Relaxed structures from a DFT study of cyclo[CH2CH2CH2CHCHCH] adsorbed on Ru(0001)

They can include metastable forms and reference structures, such as a clean host or a free molecule. Learned potentials proposed many of the starting structures, and made any amorphous part.

A slab (C6H9Ru64), relaxed in rev-vdW-DF2 with the first 32 atoms held:
79
Lattice="10.8425 0 0 -5.4212 9.3898 0 0 0 25" pbc="T T F"
Ru 0 1.565 6
Ru 2.711 1.565 6
Ru 5.421 1.565 6
Ru 8.132 1.565 6
Ru -1.355 3.912 6
Ru 1.355 3.912 6
Ru 4.066 3.912 6
Ru 6.777 3.912 6
Ru -2.711 6.26 6
Ru 0 6.26 6
Ru 2.711 6.26 6
Ru 5.421 6.26 6
Ru -4.066 8.607 6
Ru -1.355 8.607 6
Ru 1.355 8.607 6
Ru 4.066 8.607 6
Ru 1.355 0.783 8.138
Ru 4.066 0.783 8.138
Ru 6.777 0.783 8.138
Ru 9.487 0.783 8.138
Ru 0 3.13 8.138
Ru 2.711 3.13 8.138
Ru 5.421 3.13 8.138
Ru 8.132 3.13 8.138
Ru -1.355 5.477 8.138
Ru 1.355 5.477 8.138
Ru 4.066 5.477 8.138
Ru 6.777 5.477 8.138
Ru -2.711 7.825 8.138
Ru 0 7.825 8.138
Ru 2.711 7.825 8.138
Ru 5.421 7.825 8.138
Ru 0.006 1.561 10.246
Ru 2.717 1.556 10.261
Ru 5.428 1.557 10.275
Ru 8.132 1.558 10.271
Ru -1.336 3.909 10.268
Ru 1.355 3.912 10.262
Ru 4.084 3.914 10.268
Ru 6.781 3.905 10.273
Ru -2.702 6.256 10.275
Ru 0.01 6.255 10.265
Ru 2.714 6.256 10.274
Ru 5.426 6.257 10.271
Ru -4.056 8.613 10.268
Ru -1.349 8.606 10.266
Ru 1.362 8.604 10.267
Ru 4.069 8.599 10.271
Ru 4.088 0.768 12.326
Ru 6.772 0.783 12.336
Ru 9.463 0.762 12.349
Ru 2.737 3.142 12.32
Ru 5.435 3.124 12.33
Ru 8.1 3.144 12.318
Ru -1.36 5.495 12.327
Ru 1.36 5.497 12.327
Ru 4.072 5.486 12.33
Ru 6.78 5.473 12.327
Ru -2.695 7.807 12.326
Ru 0 7.823 12.336
Ru 2.71 7.814 12.335
Ru 5.42 7.781 12.319
Ru 1.364 0.762 12.385
Ru -0.008 3.141 12.386
H 9.818 0.969 14.32
C -0.038 1.536 14.281
H 2.8 3.175 14.332
C 1.148 0.75 14.55
C -0.123 2.956 14.552
H -1.135 3.305 14.795
H -4.479 9.09 14.794
H 3.206 0.914 15.206
H 1.047 4.653 15.216
C 2.305 2.886 15.31
C 2.224 1.371 15.424
C 0.952 3.574 15.429
H 3.015 3.294 16.048
H 1.995 1.116 16.479
H 0.616 3.497 16.483

A slab (C6H9Ru64), relaxed in rev-vdW-DF2 with the first 32 atoms held:
79
Lattice="10.8425 0 0 -5.4212 9.3898 0 0 0 25" pbc="T T F"
Ru 0 1.565 6
Ru 2.711 1.565 6
Ru 5.421 1.565 6
Ru 8.132 1.565 6
Ru -1.355 3.912 6
Ru 1.355 3.912 6
Ru 4.066 3.912 6
Ru 6.777 3.912 6
Ru -2.711 6.26 6
Ru 0 6.26 6
Ru 2.711 6.26 6
Ru 5.421 6.26 6
Ru -4.066 8.607 6
Ru -1.355 8.607 6
Ru 1.355 8.607 6
Ru 4.066 8.607 6
Ru 1.355 0.783 8.138
Ru 4.066 0.783 8.138
Ru 6.777 0.783 8.138
Ru 9.487 0.783 8.138
Ru 0 3.13 8.138
Ru 2.711 3.13 8.138
Ru 5.421 3.13 8.138
Ru 8.132 3.13 8.138
Ru -1.355 5.477 8.138
Ru 1.355 5.477 8.138
Ru 4.066 5.477 8.138
Ru 6.777 5.477 8.138
Ru -2.711 7.825 8.138
Ru 0 7.825 8.138
Ru 2.711 7.825 8.138
Ru 5.421 7.825 8.138
Ru 0.003 1.562 10.262
Ru 2.719 1.562 10.265
Ru 5.429 1.553 10.265
Ru 8.138 1.566 10.27
Ru -1.351 3.909 10.257
Ru 1.362 3.905 10.275
Ru 4.065 3.912 10.265
Ru 6.789 3.911 10.263
Ru -2.705 6.256 10.26
Ru 0.018 6.262 10.275
Ru 2.717 6.25 10.276
Ru 5.433 6.254 10.269
Ru -4.06 8.601 10.262
Ru -1.353 8.604 10.274
Ru 1.358 8.606 10.274
Ru 4.075 8.604 10.28
Ru 1.357 0.782 12.332
Ru 4.06 0.769 12.329
Ru 6.774 0.756 12.326
Ru 9.5 0.763 12.327
Ru 0.037 3.116 12.32
Ru 2.699 3.125 12.33
Ru 5.4 3.112 12.325
Ru -1.323 5.492 12.341
Ru 1.365 5.47 12.333
Ru 4.047 5.484 12.325
Ru 0.003 7.831 12.333
Ru 2.717 7.822 12.331
Ru 5.413 7.839 12.327
Ru -2.701 7.861 12.322
Ru 8.136 3.107 12.382
Ru 6.763 5.485 12.385
H 5.315 3.068 14.321
C -2.682 4.713 14.287
H -1.7 5.28 14.325
C 8.246 3.292 14.546
C 6.974 5.496 14.552
H -1.584 2.943 14.791
H -3.667 6.547 14.797
H 7.071 1.59 15.19
H 4.913 5.327 15.203
C 5.815 3.355 15.297
C 7.168 2.667 15.414
C 5.895 4.871 15.418
H 5.105 2.945 16.034
H 7.499 2.732 16.47
H 6.123 5.12 16.475

A slab (C6H9Ru64), relaxed in rev-vdW-DF2 with the first 32 atoms held:
79
Lattice="10.8425 0 0 -5.4212 9.3898 0 0 0 25" pbc="T T F"
Ru 0 1.565 6
Ru 2.711 1.565 6
Ru 5.421 1.565 6
Ru 8.132 1.565 6
Ru -1.355 3.912 6
Ru 1.355 3.912 6
Ru 4.066 3.912 6
Ru 6.777 3.912 6
Ru -2.711 6.26 6
Ru 0 6.26 6
Ru 2.711 6.26 6
Ru 5.421 6.26 6
Ru -4.066 8.607 6
Ru -1.355 8.607 6
Ru 1.355 8.607 6
Ru 4.066 8.607 6
Ru 1.355 0.783 8.138
Ru 4.066 0.783 8.138
Ru 6.777 0.783 8.138
Ru 9.487 0.783 8.138
Ru 0 3.13 8.138
Ru 2.711 3.13 8.138
Ru 5.421 3.13 8.138
Ru 8.132 3.13 8.138
Ru -1.355 5.477 8.138
Ru 1.355 5.477 8.138
Ru 4.066 5.477 8.138
Ru 6.777 5.477 8.138
Ru -2.711 7.825 8.138
Ru 0 7.825 8.138
Ru 2.711 7.825 8.138
Ru 5.421 7.825 8.138
Ru -1.355 3.913 10.247
Ru 0.007 1.555 10.266
Ru 2.718 1.564 10.267
Ru 5.43 1.563 10.262
Ru 8.14 1.564 10.265
Ru 1.359 3.906 10.278
Ru 4.073 3.906 10.275
Ru 6.781 3.905 10.256
Ru 2.717 6.249 10.278
Ru -2.7 6.252 10.266
Ru 0.005 6.257 10.268
Ru 5.418 6.262 10.276
Ru -4.055 8.607 10.277
Ru -1.346 8.603 10.261
Ru 1.361 8.606 10.279
Ru 4.077 8.6 10.277
Ru 9.488 0.745 12.319
Ru 1.367 0.782 12.33
Ru 4.069 0.784 12.332
Ru 6.774 0.773 12.329
Ru 0.021 3.111 12.335
Ru 2.728 3.127 12.335
Ru 5.395 3.111 12.326
Ru 1.379 5.486 12.332
Ru 4.065 5.471 12.335
Ru 6.752 5.485 12.345
Ru 0.024 7.848 12.325
Ru 2.712 7.823 12.333
Ru 5.431 7.829 12.334
Ru -2.722 7.864 12.322
Ru 8.158 3.109 12.367
Ru -1.344 5.523 12.379
C -2.624 4.812 14.276
H -0.333 2.835 14.357
H 7.168 5.226 14.351
C 8.355 3.38 14.499
C -1.564 5.754 14.539
H -1.92 6.775 14.734
H 0.541 5.203 14.798
H 7.472 2.904 14.943
C -1.168 2.957 15.12
C -0.381 5.321 15.405
H 9.587 1.949 15.553
C -0.657 3.997 16.122
H -0.158 6.123 16.128
H 0.258 3.637 16.618
H -1.424 4.143 16.903

A slab (C6H9Ru64), relaxed in rev-vdW-DF2 with the first 32 atoms held:
79
Lattice="10.8425 0 0 -5.4212 9.3898 0 0 0 25" pbc="T T F"
Ru 0 1.565 6
Ru 2.711 1.565 6
Ru 5.421 1.565 6
Ru 8.132 1.565 6
Ru -1.355 3.912 6
Ru 1.355 3.912 6
Ru 4.066 3.912 6
Ru 6.777 3.912 6
Ru -2.711 6.26 6
Ru 0 6.26 6
Ru 2.711 6.26 6
Ru 5.421 6.26 6
Ru -4.066 8.607 6
Ru -1.355 8.607 6
Ru 1.355 8.607 6
Ru 4.066 8.607 6
Ru 1.355 0.783 8.138
Ru 4.066 0.783 8.138
Ru 6.777 0.783 8.138
Ru 9.487 0.783 8.138
Ru 0 3.13 8.138
Ru 2.711 3.13 8.138
Ru 5.421 3.13 8.138
Ru 8.132 3.13 8.138
Ru -1.355 5.477 8.138
Ru 1.355 5.477 8.138
Ru 4.066 5.477 8.138
Ru 6.777 5.477 8.138
Ru -2.711 7.825 8.138
Ru 0 7.825 8.138
Ru 2.711 7.825 8.138
Ru 5.421 7.825 8.138
Ru 0.008 1.557 10.27
Ru 2.72 1.561 10.262
Ru 5.431 1.562 10.265
Ru 8.134 1.552 10.271
Ru -1.346 3.913 10.261
Ru 1.365 3.909 10.262
Ru 4.077 3.907 10.265
Ru 6.786 3.911 10.273
Ru 0 6.248 10.266
Ru -2.695 6.256 10.252
Ru 2.719 6.255 10.279
Ru 5.419 6.255 10.273
Ru -4.054 8.605 10.271
Ru -1.347 8.598 10.264
Ru 1.36 8.604 10.274
Ru 4.076 8.609 10.273
Ru 1.364 0.771 12.322
Ru 4.069 0.791 12.327
Ru 6.77 0.77 12.328
Ru 9.492 0.757 12.328
Ru 2.738 3.122 12.322
Ru 5.405 3.117 12.325
Ru 8.111 3.082 12.35
Ru 1.387 5.486 12.315
Ru 4.058 5.471 12.327
Ru 6.754 5.515 12.347
Ru -2.705 7.849 12.32
Ru 0.012 7.834 12.331
Ru 2.724 7.833 12.331
Ru 5.415 7.838 12.327
Ru 0.049 3.129 12.354
Ru -1.387 5.431 12.503
C -1.956 4.357 14.24
H 8.301 3.377 14.313
C -0.513 4.365 14.34
H -0.057 3.326 14.38
H 7.093 5.546 14.431
C -2.626 5.625 14.389
H -0.2 7.273 14.574
H 1.203 5.416 15.163
H -2.485 7.627 15.222
C 0.125 5.292 15.367
C -2.082 6.617 15.408
C -0.552 6.664 15.442
H -0.212 7.202 16.34
H 0.05 4.79 16.353
H -2.465 6.305 16.401
